Relaxed crystal structures

Zr8V15SbO56 (R3), relaxed in r2SCAN:
{"group": "R3", "cell": {"a": 12.584, "c": 30.842}, "sites": [["Zr", "3a", 0, 0, 0], ["Zr", "3a", 0, 0, 0.4981], ["Zr", "9b", 0.0002, 0.5002, 0.5003], ["Zr", "9b", 0.1679, 0.8297, 0.3339], ["V", "3a", 0, 0, 0.1953], ["V", "3a", 0, 0, 0.6897], ["V", "3a", 0, 0, 0.8038], ["V", "9b", 0.0087, 0.7541, 0.0627], ["V", "9b", 0.0213, 0.7628, 0.5658], ["V", "9b", 0.0854, 0.4098, 0.6044], ["V", "9b", 0.0919, 0.4046, 0.0999], ["Sb", "3a", 0, 0, 0.3135], ["O", "3a", 0, 0, 0.2524], ["O", "3a", 0, 0, 0.7469], ["O", "9b", 0.0035, 0.1374, 0.4593], ["O", "9b", 0.0059, 0.4987, 0.2569], ["O", "9b", 0.0076, 0.3092, 0.3053], ["O", "9b", 0.0119, 0.6517, 0.5327], ["O", "9b", 0.0205, 0.4412, 0.0614], ["O", "9b", 0.0226, 0.1459, 0.9615], ["O", "9b", 0.0276, 0.3481, 0.8021], ["O", "9b", 0.0294, 0.4385, 0.5591], ["O", "9b", 0.0317, 0.6692, 0.3623], ["O", "9b", 0.0389, 0.8838, 0.3313], ["O", "9b", 0.071, 0.9251, 0.8218], ["O", "9b", 0.1048, 0.7382, 0.7757], ["O", "9b", 0.1184, 0.7512, 0.2721], ["O", "9b", 0.136, 0.1348, 0.5371], ["O", "9b", 0.1415, 0.0402, 0.6717], ["O", "9b", 0.1453, 0.0691, 0.1773], ["O", "9b", 0.1457, 0.1203, 0.0392], ["O", "9b", 0.167, 0.8302, 0.0746]]}

Zr7TiV16O56 (R-3), relaxed in r2SCAN:
{"group": "R-3", "cell": {"a": 12.503, "c": 30.534}, "sites": [["Zr", "3a", 0, 0, 0], ["Zr", "9d", 0.5, 0, 0.5], ["Zr", "9e", 0.5, 0, 0], ["Ti", "3b", 0, 0, 0.5], ["V", "6c", 0, 0, 0.1846], ["V", "6c", 0, 0, 0.2998], ["V", "18f", 0.0124, 0.2521, 0.561], ["V", "18f", 0.0174, 0.2593, 0.0662], ["O", "6c", 0, 0, 0.2421], ["O", "18f", 0.0026, 0.6936, 0.8061], ["O", "18f", 0.0073, 0.5035, 0.7589], ["O", "18f", 0.0091, 0.3162, 0.3629], ["O", "18f", 0.0099, 0.8704, 0.9601], ["O", "18f", 0.0145, 0.5739, 0.5624], ["O", "18f", 0.0139, 0.8798, 0.4636], ["O", "18f", 0.0427, 0.5943, 0.0595], ["O", "18f", 0.0466, 0.144, 0.8334], ["O", "18f", 0.0707, 0.1468, 0.3178]]}

Zr7GeV16O56 (R-3), relaxed in r2SCAN:
{"group": "R-3", "cell": {"a": 12.446, "c": 30.311}, "sites": [["Zr", "3a", 0, 0, 0], ["Zr", "9d", 0.5, 0, 0.5], ["Zr", "9e", 0.5, 0, 0], ["Ge", "3b", 0, 0, 0.5], ["V", "6c", 0, 0, 0.1824], ["V", "6c", 0, 0, 0.2982], ["V", "18f", 0.0094, 0.2466, 0.5593], ["V", "18f", 0.0211, 0.2625, 0.0671], ["O", "6c", 0, 0, 0.2401], ["O", "18f", 0.0015, 0.3064, 0.1928], ["O", "18f", 0.0006, 0.8658, 0.9593], ["O", "18f", 0.0017, 0.4991, 0.7624], ["O", "18f", 0.0056, 0.3093, 0.3628], ["O", "18f", 0.0118, 0.5715, 0.5632], ["O", "18f", 0.0212, 0.8886, 0.4644], ["O", "18f", 0.0437, 0.144, 0.8356], ["O", "18f", 0.045, 0.596, 0.0598], ["O", "18f", 0.0713, 0.9239, 0.3162]]}

Zr7TiV16O56 (R-3), relaxed in PBE0:
{"group": "R-3", "cell": {"a": 12.512, "c": 30.567}, "sites": [["Zr", "3a", 0, 0, 0], ["Zr", "9d", 0.5, 0, 0.5], ["Zr", "9e", 0.5, 0, 0], ["Ti", "3b", 0, 0, 0.5], ["V", "6c", 0, 0, 0.1901], ["V", "6c", 0, 0, 0.3044], ["V", "18f", 0.0125, 0.2499, 0.562], ["V", "18f", 0.0175, 0.2598, 0.0651], ["O", "6c", 0, 0, 0.2472], ["O", "18f", 0.0009, 0.3509, 0.0291], ["O", "18f", 0.0044, 0.5043, 0.2463], ["O", "18f", 0.0044, 0.8676, 0.9604], ["O", "18f", 0.0094, 0.6867, 0.8047], ["O", "18f", 0.0133, 0.8792, 0.4638], ["O", "18f", 0.0257, 0.5813, 0.5612], ["O", "18f", 0.0393, 0.5875, 0.0608], ["O", "18f", 0.0543, 0.1443, 0.8276], ["O", "18f", 0.0595, 0.1453, 0.3219]]}

Zr7GeV16O56 (R-3), relaxed in PBE0:
{"group": "R-3", "cell": {"a": 12.476, "c": 30.429}, "sites": [["Zr", "3a", 0, 0, 0], ["Zr", "9d", 0.5, 0, 0.5], ["Zr", "9e", 0.5, 0, 0], ["Ge", "3b", 0, 0, 0.5], ["V", "6c", 0, 0, 0.1887], ["V", "6c", 0, 0, 0.3034], ["V", "18f", 0.0106, 0.2454, 0.5607], ["V", "18f", 0.0196, 0.2614, 0.0656], ["O", "6c", 0, 0, 0.2459], ["O", "18f", 0.0018, 0.1352, 0.04], ["O", "18f", 0.0035, 0.3516, 0.0287], ["O", "18f", 0.0058, 0.6861, 0.8056], ["O", "18f", 0.0079, 0.5071, 0.2441], ["O", "18f", 0.0161, 0.8851, 0.4647], ["O", "18f", 0.0242, 0.5792, 0.5618], ["O", "18f", 0.0425, 0.5881, 0.0612], ["O", "18f", 0.0517, 0.1442, 0.829], ["O", "18f", 0.0603, 0.1456, 0.3209]]}

Zr8NbV15O56 (R3), relaxed in r2SCAN:
{"group": "R3", "cell": {"a": 12.625, "c": 30.884}, "sites": [["Zr", "3a", 0, 0, 0], ["Zr", "3a", 0, 0, 0.4986], ["Zr", "9b", 0.0002, 0.5, 0.5], ["Zr", "9b", 0.1691, 0.8305, 0.3338], ["Nb", "3a", 0, 0, 0.3087], ["V", "3a", 0, 0, 0.1906], ["V", "3a", 0, 0, 0.6926], ["V", "3a", 0, 0, 0.8065], ["V", "9b", 0.0101, 0.755, 0.0632], ["V", "9b", 0.0186, 0.7604, 0.5649], ["V", "9b", 0.0884, 0.4107, 0.6033], ["V", "9b", 0.0917, 0.4062, 0.1008], ["O", "3a", 0, 0, 0.2476], ["O", "3a", 0, 0, 0.7497], ["O", "9b", 0.0005, 0.6466, 0.5315], ["O", "9b", 0.0054, 0.1377, 0.4598], ["O", "9b", 0.0119, 0.3205, 0.3045], ["O", "9b", 0.0203, 0.1443, 0.9612], ["O", "9b", 0.0213, 0.3381, 0.8028], ["O", "9b", 0.0251, 0.4428, 0.0608], ["O", "9b", 0.0272, 0.4406, 0.5597], ["O", "9b", 0.0271, 0.6742, 0.3621], ["O", "9b", 0.0504, 0.8967, 0.3284], ["O", "9b", 0.0641, 0.9188, 0.8244], ["O", "9b", 0.1064, 0.7438, 0.7743], ["O", "9b", 0.1176, 0.7485, 0.2729], ["O", "9b", 0.1371, 0.1334, 0.5373], ["O", "9b", 0.1417, 0.0443, 0.6745], ["O", "9b", 0.1452, 0.0619, 0.1733], ["O", "9b", 0.1446, 0.1224, 0.039], ["O", "9b", 0.1654, 0.3338, 0.5863], ["O", "9b", 0.1659, 0.8323, 0.0781]]}

Zr7SnV16O56 (R-3), relaxed in r2SCAN:
{"group": "R-3", "cell": {"a": 12.547, "c": 30.669}, "sites": [["Zr", "3a", 0, 0, 0], ["Zr", "9d", 0.5, 0, 0.5], ["Zr", "9e", 0.5, 0, 0], ["Sn", "3b", 0, 0, 0.5], ["V", "6c", 0, 0, 0.1887], ["V", "6c", 0, 0, 0.3034], ["V", "18f", 0.0081, 0.2508, 0.5615], ["V", "18f", 0.022, 0.262, 0.0667], ["O", "6c", 0, 0, 0.246], ["O", "18f", 0.0044, 0.504, 0.2407], ["O", "18f", 0.0053, 0.692, 0.8064], ["O", "18f", 0.006, 0.138, 0.0395], ["O", "18f", 0.0124, 0.3593, 0.0313], ["O", "18f", 0.0257, 0.5774, 0.562], ["O", "18f", 0.032, 0.5932, 0.0591], ["O", "18f", 0.0317, 0.8864, 0.4615], ["O", "18f", 0.0476, 0.1441, 0.829], ["O", "18f", 0.0697, 0.1459, 0.3216]]}

Zr8V15O52(AsO4) (R3), relaxed in r2SCAN:
{"group": "R3", "cell": {"a": 12.533, "c": 30.838}, "sites": [["Zr", "3a", 0, 0, 0], ["Zr", "3a", 0, 0, 0.5001], ["Zr", "9b", 0, 0.5003, 0.4996], ["Zr", "9b", 0.1669, 0.8316, 0.3332], ["V", "3a", 0, 0, 0.1981], ["V", "3a", 0, 0, 0.3124], ["V", "3a", 0, 0, 0.7996], ["V", "9b", 0.0093, 0.2518, 0.5639], ["V", "9b", 0.0197, 0.2635, 0.0642], ["V", "9b", 0.091, 0.687, 0.6018], ["V", "9b", 0.0924, 0.677, 0.1024], ["As", "3a", 0, 0, 0.6865], ["O", "3a", 0, 0, 0.2552], ["O", "3a", 0, 0, 0.7418], ["O", "9b", 0.0072, 0.3537, 0.5286], ["O", "9b", 0.0083, 0.1394, 0.0388], ["O", "9b", 0.0102, 0.6938, 0.3028], ["O", "9b", 0.0197, 0.5816, 0.0605], ["O", "9b", 0.02, 0.6791, 0.804], ["O", "9b", 0.0233, 0.5167, 0.2507], ["O", "9b", 0.0281, 0.3511, 0.3629], ["O", "9b", 0.0331, 0.8835, 0.4612], ["O", "9b", 0.042, 0.5917, 0.5586], ["O", "9b", 0.0528, 0.145, 0.3303], ["O", "9b", 0.0636, 0.1454, 0.8179], ["O", "9b", 0.1041, 0.3512, 0.2723], ["O", "9b", 0.1159, 0.3728, 0.7737], ["O", "9b", 0.1389, 0.1307, 0.9609], ["O", "9b", 0.1431, 0.0946, 0.6697], ["O", "9b", 0.1462, 0.0826, 0.1802], ["O", "9b", 0.1501, 0.0333, 0.5387], ["O", "9b", 0.1722, 0.3578, 0.0824]]}

Zr8TaV15O56 (R3), relaxed in r2SCAN:
{"group": "R3", "cell": {"a": 12.631, "c": 30.891}, "sites": [["Zr", "3a", 0, 0, 0], ["Zr", "3a", 0, 0, 0.4986], ["Zr", "9b", 0.0003, 0.5, 0.5001], ["Zr", "9b", 0.1692, 0.8306, 0.3339], ["Ta", "3a", 0, 0, 0.3075], ["V", "3a", 0, 0, 0.1895], ["V", "3a", 0, 0, 0.6937], ["V", "3a", 0, 0, 0.8076], ["V", "9b", 0.0101, 0.7554, 0.0634], ["V", "9b", 0.0183, 0.76, 0.5646], ["V", "9b", 0.089, 0.411, 0.603], ["V", "9b", 0.0914, 0.406, 0.1011], ["O", "3a", 0, 0, 0.2467], ["O", "3a", 0, 0, 0.7509], ["O", "9b", 0.0019, 0.5014, 0.7459], ["O", "9b", 0.0051, 0.1375, 0.4598], ["O", "9b", 0.0091, 0.3559, 0.9711], ["O", "9b", 0.0203, 0.1443, 0.9612], ["O", "9b", 0.0196, 0.3351, 0.8031], ["O", "9b", 0.0219, 0.6853, 0.8647], ["O", "9b", 0.0256, 0.4407, 0.56], ["O", "9b", 0.0263, 0.4427, 0.0606], ["O", "9b", 0.0258, 0.6756, 0.3624], ["O", "9b", 0.0531, 0.8987, 0.3273], ["O", "9b", 0.0621, 0.9169, 0.8255], ["O", "9b", 0.1069, 0.7453, 0.7742], ["O", "9b", 0.1181, 0.7469, 0.2732], ["O", "9b", 0.137, 0.1336, 0.5372], ["O", "9b", 0.1418, 0.0455, 0.6756], ["O", "9b", 0.1448, 0.0593, 0.1723], ["O", "9b", 0.1447, 0.1224, 0.0389], ["O", "9b", 0.1673, 0.3364, 0.585]]}

HfZr7V16O56 (R-3), relaxed in r2SCAN:
{"group": "R-3", "cell": {"a": 12.599, "c": 30.853}, "sites": [["Hf", "3a", 0, 0, 0], ["Zr", "3b", 0, 0, 0.5], ["Zr", "9d", 0.5, 0, 0.5], ["Zr", "9e", 0.5, 0, 0], ["V", "6c", 0, 0, 0.1932], ["V", "6c", 0, 0, 0.3075], ["V", "18f", 0.0145, 0.2566, 0.0641], ["V", "18f", 0.0144, 0.2572, 0.5643], ["O", "6c", 0, 0, 0.2504], ["O", "18f", 0.0002, 0.5001, 0.2501], ["O", "18f", 0.0044, 0.651, 0.4708], ["O", "18f", 0.0053, 0.6515, 0.9706], ["O", "18f", 0.0129, 0.873, 0.9614], ["O", "18f", 0.0144, 0.873, 0.461], ["O", "18f", 0.0274, 0.5844, 0.0602], ["O", "18f", 0.0296, 0.5848, 0.5602], ["O", "18f", 0.0577, 0.1448, 0.3255], ["O", "18f", 0.0579, 0.1449, 0.8247]]}
